Relaxed point defects in WN18 (P-3)

Each is one defect in a periodic cell, named by the atoms that it adds and removes. Nearby atoms may have rearranged, and its site needn't be the most stable one. Unless it was free, the lattice is the bulk crystal's, which may come from another functional.

Ga in place of one N atom (GaN107W6, charge +1, atomic moments summing to 0.8 μB), loosely relaxed in r2SCAN+rVV10:
114
Lattice="9.2773 0 -7.2616 -4.6387 8.0344 -7.2616 4.6387 8.0344 7.2616" pbc="T T T"
N 5.787 5.196 -11.336
Ga 5.073 7.581 -10.954
N 5.542 9.7 -8.653
N 5.548 6.41 -8.564
N -0.161 6.909 -8.58
N 2.802 8.013 -8.557
N 7.994 4.404 -8.451
N 6.662 9.88 -8.465
N 6.251 12.901 -8.45
N 5.125 5.348 -8.41
N 2.074 8.89 -8.426
N 1.336 9.843 -8.351
N 4.634 4.257 -8.312
N 7.854 10.014 -8.34
W 0.099 5.383 -7.323
W 9.214 5.443 -7.244
W 9.246 10.842 -7.243
W 4.727 13.405 -7.236
N 1.505 6.241 -6.266
N 4.635 11.695 -6.321
N -1.323 6.207 -6.215
N 7.764 6.253 -6.192
N 4.062 10.636 -6.187
N 9.261 3.853 -6.098
N 2.708 6.297 -6.138
N -2.06 7.144 -6.087
N 7.114 7.274 -6.129
N 1.175 11.735 -6.102
N 3.185 3.193 -5.979
N 5.882 3.622 -5.981
N 3.838 6.387 -5.969
N 6.474 8.217 -6.014
N 0.177 9.169 -5.985
N 9.524 9.314 -5.995
N 3.566 9.621 -6.001
N 7.796 11.415 -5.99
N 6.043 14.257 -6.039
N 7.248 14.371 -6.034
N 8.779 2.76 -5.92
N -2.807 8.002 -5.89
N 8.38 14.55 -5.928
N 8.366 1.711 -5.692
N 5.767 4.274 -4.968
N 10.086 9.065 -4.952
N -2.029 10.876 -5.017
N 7.317 10.996 -4.96
N 1.069 12.315 -5.042
N 10.44 12.557 -5.02
N 5.487 0.872 -4.932
N 2.696 2.834 -4.931
N 0.73 8.959 -4.93
N -2.546 10.497 -4.06
N 6.044 0.633 -3.955
N 5.718 4.915 -4.014
N 10.605 8.765 -3.972
N 6.822 10.639 -3.987
N 1.016 12.88 -4.044
N 2.185 2.536 -3.945
N 1.239 8.696 -3.933
N 11.668 5.485 -3.329
N 2.358 5.552 -3.282
N 7.915 7.401 -3.284
N 3.558 11.266 -3.328
N 3.272 15.415 -3.291
N -1.167 3.248 -3.243
N -1.599 7.502 -3.184
N 7.328 13.598 -3.205
N 7.794 3.719 -2.32
N 11.258 5.19 -2.293
N 1.868 5.256 -2.285
N 8.447 7.089 -2.314
N 3.556 11.831 -2.326
N 6.759 13.233 -2.273
N 3.85 15.157 -2.333
N -1.193 3.82 -2.246
N -0.999 7.229 -2.231
N 8.147 4.309 -1.435
N 5.622 6.332 -1.272
N 9.024 6.832 -1.283
N -0.346 7.014 -1.25
N 12.072 7.941 -1.261
N 2.691 8.091 -1.267
N 5.553 9.672 -1.294
N 3.497 12.401 -1.26
N 6.206 12.798 -1.293
N 1.052 14.569 -1.29
N 0.77 1.734 -1.156
N 4.517 4.25 -1.151
N 1.401 4.9 -1.227
N 5.097 5.317 -1.188
N 1.911 1.774 -1.073
N 11.413 8.866 -1.109
N 2.047 9.028 -1.142
N 6.685 9.761 -1.147
N 1.393 10.048 -1.069
N 0.55 13.551 -1.137
N 3.123 1.78 -1.029
N 7.893 9.816 -1.046
N 10.737 9.867 -1.008
N -0.018 12.486 -1.029
W 4.567 2.645 -0.009
W 9.285 10.647 0.06
N 7.873 6.158 1.083
N 1.33 6.32 1.075
N 2.542 6.361 1.141
N 4.151 10.747 1.148
N 4.739 11.805 1.062
N 3.11 3.282 1.239
N 7.178 7.14 1.156
N 3.679 6.43 1.253
N 6.492 8.06 1.268
N 9.533 9.095 1.295
N 3.631 9.736 1.28
N 1.252 11.862 1.273

Ga in place of one N atom (GaN107W6, charge +3, atomic moments summing to 0.7 μB), loosely relaxed in r2SCAN+rVV10:
114
Lattice="9.2773 0 -7.2616 -4.6387 8.0344 -7.2616 4.6387 8.0344 7.2616" pbc="T T T"
N 5.936 5.124 -11.299
Ga 5.808 7.095 -10.797
N 5.534 6.469 -8.784
N 5.547 9.533 -8.835
N -0.155 6.932 -8.671
N 2.793 7.991 -8.585
N 6.639 9.784 -8.575
N 5.112 5.407 -8.524
N 6.108 12.814 -8.499
N 8.039 4.41 -8.414
N 2.074 8.873 -8.443
N 1.341 9.831 -8.356
N 7.813 9.989 -8.391
N 4.643 4.353 -8.281
W 0.105 5.43 -7.398
W 9.169 10.829 -7.297
W 4.648 2.637 -7.171
W 4.75 13.448 -7.209
W 9.243 5.339 -7.131
N -1.361 6.294 -6.324
N 1.481 6.301 -6.32
N 4.632 11.735 -6.338
N 7.784 6.203 -6.179
N 2.682 6.341 -6.157
N 7.135 7.229 -6.165
N 4.083 10.657 -6.224
N 6.491 8.172 -6.094
N 3.611 9.63 -6.051
N 1.198 11.742 -6.137
N 6.057 14.268 -6.079
N 3.184 3.201 -5.961
N 9.278 3.771 -6.006
N 3.81 6.412 -5.972
N -2.137 7.107 -5.967
N 0.155 9.194 -5.979
N 9.516 9.354 -6.023
N 7.751 11.408 -6.029
N 7.265 14.373 -6.007
N 5.871 3.626 -5.95
N 8.387 14.524 -5.852
N 8.786 2.681 -5.811
N 8.37 1.642 -5.563
N -2.942 7.845 -5.535
N 1.055 12.303 -5.069
N 5.764 4.309 -4.955
N 10.076 9.119 -4.975
N -1.97 10.906 -5.024
N 7.285 10.961 -5
N 10.503 12.554 -5.044
N 5.43 0.863 -4.94
N 2.656 2.874 -4.921
N 0.726 8.977 -4.934
N 0.965 12.855 -4.065
N 5.726 4.974 -4.019
N 10.591 8.826 -3.991
N -2.438 10.508 -4.05
N 6.803 10.584 -4.029
N 5.954 0.619 -3.947
N 2.115 2.596 -3.947
N 1.248 8.704 -3.947
N 3.543 11.264 -3.363
N 11.629 5.497 -3.308
N 7.939 7.432 -3.255
N 3.186 15.457 -3.317
N -1.053 3.239 -3.195
N 2.307 5.599 -3.223
N -1.483 7.317 -3.178
N 7.363 13.522 -3.236
N 3.547 11.842 -2.37
N 3.806 15.191 -2.388
N 7.669 3.692 -2.339
N 11.181 5.174 -2.307
N 8.464 7.115 -2.285
N 6.777 13.202 -2.298
N -1.111 3.814 -2.204
N 1.844 5.288 -2.221
N -0.92 7.168 -2.156
N 8.049 4.295 -1.485
N 5.612 6.345 -1.264
N 2.712 8.165 -1.257
N 5.559 9.738 -1.277
N 3.504 12.426 -1.31
N 6.217 12.811 -1.305
N 4.525 4.253 -1.178
N 5.09 5.327 -1.196
N 9.041 6.855 -1.249
N -0.299 7.067 -1.164
N 12.03 7.967 -1.232
N 2.04 9.085 -1.152
N 1.029 14.575 -1.249
N 0.759 1.698 -1.064
N 1.412 4.915 -1.149
N 11.395 8.912 -1.099
N 6.692 9.831 -1.142
N 7.903 9.886 -1.051
N 1.347 10.082 -1.101
N 0.51 13.565 -1.116
N 1.903 1.75 -1.02
N 3.116 1.769 -1.019
N 10.736 9.924 -0.998
N -0.085 12.509 -1.027
W 4.568 2.644 -0.031
N 4.711 11.893 1.047
N 7.885 6.133 1.061
N 7.164 7.113 1.114
N 4.124 10.833 1.138
N 3.12 3.326 1.215
N 1.339 6.269 1.166
N 2.55 6.389 1.181
N 6.475 8.017 1.231
N 1.236 11.904 1.241
N 3.683 6.521 1.257
N 9.507 9.079 1.263
N 3.608 9.821 1.276

Ga in place of one N atom (GaN107W6, charge -2), loosely relaxed in r2SCAN+rVV10:
114
Lattice="9.2773 0 -7.2616 -4.6387 8.0344 -7.2616 4.6387 8.0344 7.2616" pbc="T T T"
N 6.647 10.47 -11.333
N 5.416 9.635 -8.65
N 6.2 12.768 -8.569
N 8.087 4.436 -8.507
N 5.596 6.389 -8.484
N 6.541 9.784 -8.487
N 4.626 4.243 -8.35
N 5.135 5.331 -8.394
N -0.266 6.879 -8.415
N 7.742 9.899 -8.378
N 1.551 10.097 -8.368
N 2.514 7.932 -8.29
N 2.028 8.957 -8.322
W 9.158 10.743 -7.288
W 0.071 5.303 -7.219
W 4.8 2.569 -7.094
N 5.916 14.151 -6.266
N 8.894 2.666 -6.205
N 9.319 3.808 -6.185
N 7.869 6.261 -6.199
N 4.665 11.677 -6.206
N 7.109 14.243 -6.182
N 8.513 1.588 -6.13
N -1.374 6.077 -6.094
N 1.464 6.152 -6.113
N -2.02 7.102 -6.106
N 7.169 7.246 -6.132
N -2.656 8.054 -6.071
N 0.315 9.163 -6.073
N 9.469 9.168 -6.071
N 4.096 10.614 -6.136
N 8.255 14.352 -6.063
N 3.231 3.309 -5.982
N 5.942 4.045 -5.992
N 2.669 6.244 -6.011
N 6.485 8.155 -6.009
N 3.591 9.587 -6.002
N 7.725 11.272 -6.029
N 3.796 6.371 -5.857
N 1.201 11.729 -5.892
N 5.182 1.357 -5.827
N 0.858 8.939 -5.012
N 10.065 9.03 -5.026
N -2.055 10.846 -4.994
N 10.336 12.333 -5.036
N 2.765 2.945 -4.928
N 7.306 10.937 -4.946
N 1.175 12.367 -4.868
N 5.307 0.661 -4.754
N 6.004 4.284 -4.847
N 6.972 1.997 -3.985
N 1.36 8.667 -4.016
N 10.629 8.846 -4.042
N 10.322 12.918 -4.047
N 2.25 2.672 -3.931
N 6.862 10.65 -3.925
N 1.205 12.981 -3.896
N 6.082 1.116 -3.761
N 6.091 4.58 -3.704
N 11.632 5.403 -3.422
N 7.96 7.406 -3.371
N -1.065 3.273 -3.291
N -1.368 7.45 -3.277
N 2.551 5.639 -3.177
N 3.593 11.117 -3.201
N 7.13 13.67 -3.206
N 3.235 15.271 -3.193
Ga 7.168 3.215 -2.561
N 11.21 5.082 -2.396
N 8.515 7.135 -2.395
N -1.098 3.849 -2.297
N -0.816 7.19 -2.302
N 2.023 5.275 -2.222
N 3.564 11.715 -2.218
N 6.638 13.284 -2.242
N 3.788 15.071 -2.207
N 0.99 1.647 -1.378
N 8.095 4.305 -1.412
N 9.116 6.921 -1.371
N 12.115 7.978 -1.395
N 5.581 6.562 -1.337
N -0.215 6.988 -1.274
N 2.113 1.794 -1.208
N 1.519 4.843 -1.213
N 2.746 8.089 -1.238
N 11.501 8.929 -1.197
N 2.036 8.986 -1.165
N 5.696 9.767 -1.153
N 1.316 9.959 -1.151
N 3.464 12.327 -1.18
N 6.156 12.842 -1.225
N 1.006 14.443 -1.209
N 3.311 1.919 -1.075
N 5.157 5.516 -1.137
N 10.877 9.965 -1.083
N -0.119 12.376 -1.121
N 0.472 13.434 -1.139
N 4.67 4.412 -0.999
N 6.842 9.76 -1.027
N 8.041 9.698 -0.942
W 9.126 5.193 -0.259
W 0.009 5.442 -0.004
W 4.644 2.767 0.079
N 7.723 6.064 0.883
N 1.414 6.303 1.077
N 7.24 7.144 1.113
N 4.739 11.697 1.121
N 2.622 6.336 1.161
N 4.164 10.634 1.184
N 1.145 11.734 1.176
N 3.145 3.269 1.3
N 3.758 6.402 1.295
N 3.651 9.616 1.295
N 6.712 8.134 1.365

Ga in place of one N atom (GaN107W6, charge -1, atomic moments summing to 0.9 μB), loosely relaxed in r2SCAN+rVV10:
114
Lattice="9.2773 0 -7.2616 -4.6387 8.0344 -7.2616 4.6387 8.0344 7.2616" pbc="T T T"
N 5.694 5.114 -11.321
N 3.401 8.332 -11.059
N 4.175 9.123 -10.948
N 1.583 9.934 -8.578
N 4.667 4.36 -8.546
N 5.161 5.465 -8.457
N 5.572 6.536 -8.485
N -0.152 6.892 -8.487
N 8.023 4.4 -8.444
N 2.193 8.874 -8.418
N 5.461 9.823 -8.435
N 6.6 9.942 -8.38
N 7.808 10.021 -8.365
N 6.135 12.945 -8.395
N 2.738 7.886 -8.282
W -0.005 10.661 -7.296
W 9.206 10.871 -7.261
W 0.084 5.357 -7.196
W 9.209 5.467 -7.215
N 8.414 1.632 -6.441
N 8.831 2.694 -6.317
N 3.189 3.212 -6.173
N 5.864 3.444 -6.059
N 9.3 3.799 -6.146
N -1.329 6.225 -6.132
N 1.514 6.19 -6.12
N 7.744 6.19 -6.138
N -2.033 7.21 -6.123
N -2.724 8.122 -6.057
N 0.327 9.119 -6.097
N 9.48 9.262 -6.067
N 1.185 11.75 -6.121
N 5.924 14.264 -6.057
N 7.122 14.338 -6.089
N 8.275 14.431 -6.079
N 2.719 6.203 -5.997
N 7.092 7.208 -6.043
N 4.045 10.712 -6.004
N 7.744 11.369 -6.016
N 4.621 11.775 -6.019
N 6.456 8.151 -5.922
N 3.535 9.685 -5.927
N 3.851 6.25 -5.828
N -1.869 10.905 -5.059
N 5.146 0.734 -4.991
N 2.952 2.999 -5.01
N 0.759 8.982 -4.97
N 9.963 9.075 -4.975
N 7.249 10.941 -4.999
N 1.119 12.276 -5.033
N 10.355 12.513 -5.017
N 6.204 3.346 -4.893
N 6.832 4.002 -4.041
N -2.272 10.565 -4.037
N 6.74 10.573 -4.038
N 1.089 12.802 -4.013
N 2.655 2.809 -3.914
N 1.208 8.764 -3.935
N 10.426 8.836 -3.949
N -1.204 3.305 -3.27
N 11.408 5.419 -3.346
N 7.022 13.5 -3.252
N 2.422 5.701 -3.18
N -1.488 7.481 -3.22
N 3.532 11.214 -3.154
N 3.282 15.294 -3.222
N 7.681 7.323 -3.1
N -1.195 3.85 -2.257
N 11.055 5.165 -2.278
N 3.867 15.085 -2.256
Ga 6.842 3.559 -2.227
N 1.93 5.348 -2.201
N -0.946 7.213 -2.242
N 3.52 11.797 -2.164
N 6.582 13.165 -2.245
N 8.308 7.179 -2.141
N 0.948 1.708 -1.596
N 5.052 4.182 -1.473
N 12.042 7.867 -1.464
N 2.068 1.768 -1.365
N 5.523 9.637 -1.254
N 7.845 10.028 -1.298
N 1.03 14.56 -1.302
N 3.261 1.816 -1.164
N 8.05 4.438 -1.17
N 1.465 4.936 -1.163
N 5.081 5.402 -1.249
N -0.361 6.996 -1.205
N 2.597 8.071 -1.204
N 11.382 8.776 -1.244
N 6.662 9.813 -1.237
N 6.16 12.779 -1.177
N 0.501 13.552 -1.177
N 5.137 6.527 -1.088
N 8.973 7.074 -1.136
N 1.981 9.033 -1.129
N 10.714 9.771 -1.079
N 1.356 10.07 -1.101
N 3.445 12.389 -1.11
N -0.085 12.497 -1.097
W 9.332 10.764 -0.167
W 9.097 5.296 -0.047
N 3.132 3.287 1.118
N 7.705 6.169 1.141
N 1.292 6.323 1.156
N 7.137 7.228 1.201
N 4.13 10.72 1.218
N 4.734 11.773 1.188
N 1.168 11.856 1.232
N 2.5 6.364 1.264
N 6.573 8.228 1.309
N 9.454 9.167 1.271
N 3.582 9.719 1.302
N 3.632 6.434 1.424
